Relaxed structures from a DFT study of the reaction H2(g) + CH3* → H* + CH4(g) (exchange with a surface group; the molecule's H atom bonds to the surface group's C atom, and the rest of the molecule stays on the surface) at a surface Ga atom at the trench's edge on otherwise clean GaAs(001)-β2(2×4)

They can include metastable forms and reference structures, such as a clean host or a free molecule. Learned potentials proposed many of the starting structures, and made any amorphous part.

A slab (As56CGa44H30), relaxed in r2SCAN+rVV10 with the first 56 atoms held:
131
Lattice="15.9741 0 0 0 15.9741 0 0 0 25" pbc="T T F"
H 0.833 0 6
H 3.16 0 6
H 7.154 0 6
H 8.82 0 6
H 11.147 0 6
H 15.141 0 6
H 3.16 3.994 6
H 4.827 3.994 6
H 7.154 3.994 6
H 11.147 3.994 6
H 12.814 3.994 6
H 15.141 3.994 6
H 0.833 7.987 6
H 3.16 7.987 6
H 7.154 7.987 6
H 8.82 7.987 6
H 11.147 7.987 6
H 15.141 7.987 6
H 3.16 11.981 6
H 4.827 11.981 6
H 7.154 11.981 6
H 11.147 11.981 6
H 12.814 11.981 6
H 15.141 11.981 6
As 1.997 0 6.994
As 5.99 0 6.994
As 9.984 0 6.994
As 13.977 0 6.994
As 1.997 3.994 6.994
As 5.99 3.994 6.994
As 9.984 3.994 6.994
As 13.977 3.994 6.994
As 1.997 7.987 6.994
As 5.99 7.987 6.994
As 9.984 7.987 6.994
As 13.977 7.987 6.994
As 1.997 11.981 6.994
As 5.99 11.981 6.994
As 9.984 11.981 6.994
As 13.977 11.981 6.994
Ga 1.997 1.997 8.406
Ga 5.99 1.997 8.406
Ga 9.984 1.997 8.406
Ga 13.977 1.997 8.406
Ga 1.997 5.99 8.406
Ga 5.99 5.99 8.406
Ga 9.984 5.99 8.406
Ga 13.977 5.99 8.406
Ga 1.997 9.984 8.406
Ga 5.99 9.984 8.406
Ga 9.984 9.984 8.406
Ga 13.977 9.984 8.406
Ga 1.997 13.977 8.406
Ga 5.99 13.977 8.406
Ga 9.984 13.977 8.406
Ga 13.977 13.977 8.406
As 4.013 2.005 9.807
As 11.973 1.963 9.759
As 0.047 2.076 9.758
As 8.004 2.088 9.81
As 8.002 5.905 9.803
As 4.014 5.979 9.81
As 4.012 10 9.806
As 8.007 10.043 9.815
As 11.973 9.952 9.757
As 0.047 10.063 9.759
As 8.004 13.897 9.807
As 4.015 13.97 9.811
As 12.047 5.99 9.912
As 15.955 5.952 9.897
As 15.957 13.94 9.897
As 12.048 13.978 9.902
Ga 8.06 0.006 11.07
Ga 4.068 7.992 11.147
Ga 8.087 7.96 11.094
Ga 4.078 0.001 11.161
Ga 12.331 0.072 11.226
Ga 15.786 0.105 11.158
Ga 12.294 8.074 11.245
Ga 15.768 8.093 11.158
Ga 12.156 3.875 11.293
Ga 15.905 3.92 11.347
Ga 4.093 3.989 11.282
Ga 12.207 11.878 11.262
Ga 15.915 11.909 11.347
Ga 4.098 11.984 11.286
Ga 8.055 11.971 11.341
Ga 8.077 4.009 11.361
As 1.94 8.005 12.446
As 10.151 15.97 12.418
As 1.95 0.014 12.452
As 6.09 0.003 12.466
As 10.146 7.941 12.452
As 6.083 8 12.451
As 14.079 0.727 12.813
As 14.028 3.266 12.808
As 2.081 3.985 12.76
As 6.061 3.973 12.828
As 10.074 4.004 12.773
As 14.069 8.725 12.815
As 14.034 11.264 12.813
As 2.088 11.984 12.761
As 6.064 11.989 12.839
As 10.091 11.982 12.767
Ga 2.682 1.851 13.825
Ga 9.511 1.86 13.801
Ga 2.634 6.14 13.797
Ga 2.669 9.845 13.815
Ga 9.51 9.837 13.78
Ga 2.673 14.132 13.804
Ga 9.469 14.125 13.801
Ga 5.94 6.168 14.031
Ga 6.083 1.785 14.116
Ga 10.196 6.121 14.111
Ga 6.053 9.794 14.088
Ga 6.08 14.186 14.104
H 12.656 5.911 14.72
H 12.115 1.943 15.176
As 8.051 6.828 15.202
C 11.755 6.118 15.301
As 4.133 1.249 15.616
As 8.044 1.261 15.599
As 4.089 6.732 15.6
As 4.123 9.242 15.606
As 8.032 9.285 15.586
As 4.126 14.715 15.602
As 8.033 14.724 15.61
H 11.595 1.771 15.685
H 11.865 7.089 15.787
H 11.647 5.345 16.063
H 8.002 6.391 16.648

A slab (As56CGa44H30), relaxed in r2SCAN+rVV10 with the first 56 atoms held:
131
Lattice="15.9741 0 0 0 15.9741 0 0 0 25" pbc="T T F"
H 0.833 0 6
H 3.16 0 6
H 7.154 0 6
H 8.82 0 6
H 11.147 0 6
H 15.141 0 6
H 3.16 3.994 6
H 4.827 3.994 6
H 7.154 3.994 6
H 11.147 3.994 6
H 12.814 3.994 6
H 15.141 3.994 6
H 0.833 7.987 6
H 3.16 7.987 6
H 7.154 7.987 6
H 8.82 7.987 6
H 11.147 7.987 6
H 15.141 7.987 6
H 3.16 11.981 6
H 4.827 11.981 6
H 7.154 11.981 6
H 11.147 11.981 6
H 12.814 11.981 6
H 15.141 11.981 6
As 1.997 0 6.994
As 5.99 0 6.994
As 9.984 0 6.994
As 13.977 0 6.994
As 1.997 3.994 6.994
As 5.99 3.994 6.994
As 9.984 3.994 6.994
As 13.977 3.994 6.994
As 1.997 7.987 6.994
As 5.99 7.987 6.994
As 9.984 7.987 6.994
As 13.977 7.987 6.994
As 1.997 11.981 6.994
As 5.99 11.981 6.994
As 9.984 11.981 6.994
As 13.977 11.981 6.994
Ga 1.997 1.997 8.406
Ga 5.99 1.997 8.406
Ga 9.984 1.997 8.406
Ga 13.977 1.997 8.406
Ga 1.997 5.99 8.406
Ga 5.99 5.99 8.406
Ga 9.984 5.99 8.406
Ga 13.977 5.99 8.406
Ga 1.997 9.984 8.406
Ga 5.99 9.984 8.406
Ga 9.984 9.984 8.406
Ga 13.977 9.984 8.406
Ga 1.997 13.977 8.406
Ga 5.99 13.977 8.406
Ga 9.984 13.977 8.406
Ga 13.977 13.977 8.406
As 4.013 2.005 9.808
As 11.973 1.965 9.759
As 0.047 2.076 9.759
As 8.004 2.088 9.811
As 8.003 5.904 9.804
As 4.014 5.979 9.81
As 4.012 9.999 9.806
As 8.006 10.043 9.814
As 11.973 9.952 9.756
As 0.047 10.064 9.759
As 8.004 13.896 9.807
As 4.015 13.97 9.81
As 12.047 5.99 9.912
As 15.956 5.953 9.897
As 15.956 13.941 9.898
As 12.048 13.979 9.902
Ga 8.058 0.005 11.068
Ga 4.067 7.992 11.148
Ga 8.086 7.96 11.093
Ga 4.076 0.001 11.161
Ga 12.333 0.074 11.226
Ga 15.782 0.107 11.162
Ga 12.292 8.074 11.245
Ga 15.769 8.093 11.157
Ga 12.157 3.876 11.295
Ga 15.903 3.921 11.347
Ga 4.093 3.989 11.283
Ga 12.208 11.878 11.261
Ga 15.914 11.91 11.347
Ga 4.097 11.984 11.285
Ga 8.055 11.97 11.339
Ga 8.079 4.008 11.364
As 1.94 8.004 12.447
As 10.151 15.969 12.416
As 1.948 0.015 12.453
As 6.089 0.001 12.465
As 10.143 7.938 12.451
As 6.083 7.999 12.451
As 14.075 0.735 12.817
As 14.027 3.273 12.811
As 2.082 3.986 12.76
As 6.062 3.974 12.829
As 10.077 4.002 12.782
As 14.068 8.724 12.813
As 14.033 11.261 12.812
As 2.088 11.984 12.761
As 6.063 11.987 12.837
As 10.092 11.98 12.763
Ga 2.683 1.852 13.825
Ga 9.502 1.855 13.795
Ga 2.637 6.139 13.797
Ga 2.67 9.846 13.815
Ga 9.511 9.837 13.776
Ga 2.672 14.133 13.804
Ga 9.47 14.121 13.794
Ga 5.946 6.17 14.033
Ga 6.084 1.785 14.112
Ga 10.201 6.122 14.118
Ga 6.054 9.794 14.087
Ga 6.078 14.183 14.102
H 12.68 6.009 14.652
As 8.055 6.834 15.207
C 11.79 6.15 15.269
As 4.136 1.248 15.615
As 8.048 1.244 15.596
As 4.092 6.732 15.599
As 4.123 9.242 15.606
As 8.033 9.291 15.584
As 4.127 14.714 15.601
As 8.033 14.711 15.604
H 11.869 7.108 15.784
H 11.745 5.346 16.004
H 7.994 6.407 16.654
H 9.469 3.703 17.041
H 9.729 4.361 17.274

A slab (As56Ga44H26), relaxed in r2SCAN+rVV10 with the first 56 atoms held:
126
Lattice="15.9741 0 0 0 15.9741 0 0 0 25" pbc="T T F"
H 0.833 0 6
H 3.16 0 6
H 7.154 0 6
H 8.82 0 6
H 11.147 0 6
H 15.141 0 6
H 3.16 3.994 6
H 4.827 3.994 6
H 7.154 3.994 6
H 11.147 3.994 6
H 12.814 3.994 6
H 15.141 3.994 6
H 0.833 7.987 6
H 3.16 7.987 6
H 7.154 7.987 6
H 8.82 7.987 6
H 11.147 7.987 6
H 15.141 7.987 6
H 3.16 11.981 6
H 4.827 11.981 6
H 7.154 11.981 6
H 11.147 11.981 6
H 12.814 11.981 6
H 15.141 11.981 6
As 1.997 0 6.994
As 5.99 0 6.994
As 9.984 0 6.994
As 13.977 0 6.994
As 1.997 3.994 6.994
As 5.99 3.994 6.994
As 9.984 3.994 6.994
As 13.977 3.994 6.994
As 1.997 7.987 6.994
As 5.99 7.987 6.994
As 9.984 7.987 6.994
As 13.977 7.987 6.994
As 1.997 11.981 6.994
As 5.99 11.981 6.994
As 9.984 11.981 6.994
As 13.977 11.981 6.994
Ga 1.997 1.997 8.406
Ga 5.99 1.997 8.406
Ga 9.984 1.997 8.406
Ga 13.977 1.997 8.406
Ga 1.997 5.99 8.406
Ga 5.99 5.99 8.406
Ga 9.984 5.99 8.406
Ga 13.977 5.99 8.406
Ga 1.997 9.984 8.406
Ga 5.99 9.984 8.406
Ga 9.984 9.984 8.406
Ga 13.977 9.984 8.406
Ga 1.997 13.977 8.406
Ga 5.99 13.977 8.406
Ga 9.984 13.977 8.406
Ga 13.977 13.977 8.406
As 4.012 2.004 9.807
As 11.973 1.965 9.759
As 0.047 2.077 9.758
As 8.004 2.088 9.811
As 8.003 5.905 9.803
As 4.014 5.979 9.809
As 4.013 10 9.806
As 8.007 10.042 9.815
As 11.973 9.953 9.757
As 0.047 10.064 9.758
As 8.004 13.896 9.807
As 4.015 13.97 9.811
As 12.047 5.992 9.912
As 15.955 5.953 9.897
As 15.957 13.941 9.897
As 12.048 13.981 9.903
Ga 8.059 0.005 11.07
Ga 4.067 7.992 11.145
Ga 8.087 7.959 11.096
Ga 4.078 0.001 11.161
Ga 12.333 0.076 11.227
Ga 15.78 0.107 11.161
Ga 12.3 8.075 11.244
Ga 15.769 8.093 11.158
Ga 12.165 3.878 11.291
Ga 15.901 3.921 11.348
Ga 4.09 3.988 11.281
Ga 12.21 11.88 11.261
Ga 15.914 11.911 11.346
Ga 4.097 11.984 11.287
Ga 8.055 11.97 11.341
Ga 8.076 4.009 11.36
As 1.94 8.006 12.445
As 10.151 15.971 12.418
As 1.949 0.015 12.452
As 6.09 0.002 12.466
As 10.149 7.944 12.452
As 6.081 7.999 12.45
As 14.076 0.735 12.817
As 14.027 3.272 12.814
As 2.08 3.985 12.758
As 6.06 3.973 12.827
As 10.078 4.001 12.773
As 14.07 8.726 12.816
As 14.035 11.262 12.811
As 2.087 11.985 12.761
As 6.064 11.988 12.839
As 10.092 11.981 12.766
Ga 2.683 1.851 13.825
Ga 9.501 1.857 13.8
Ga 2.631 6.14 13.795
Ga 2.668 9.846 13.815
Ga 9.511 9.839 13.784
Ga 2.673 14.134 13.804
Ga 9.47 14.123 13.8
Ga 5.932 6.167 14.029
Ga 6.085 1.786 14.114
Ga 10.161 6.118 14.091
Ga 6.052 9.793 14.087
Ga 6.079 14.185 14.105
H 11.371 6.131 15.059
As 8.041 6.827 15.199
As 4.137 1.25 15.616
As 8.048 1.256 15.602
As 4.085 6.731 15.6
As 4.12 9.241 15.606
As 8.029 9.283 15.586
As 4.127 14.716 15.602
As 8.033 14.719 15.609
H 8.013 6.384 16.642
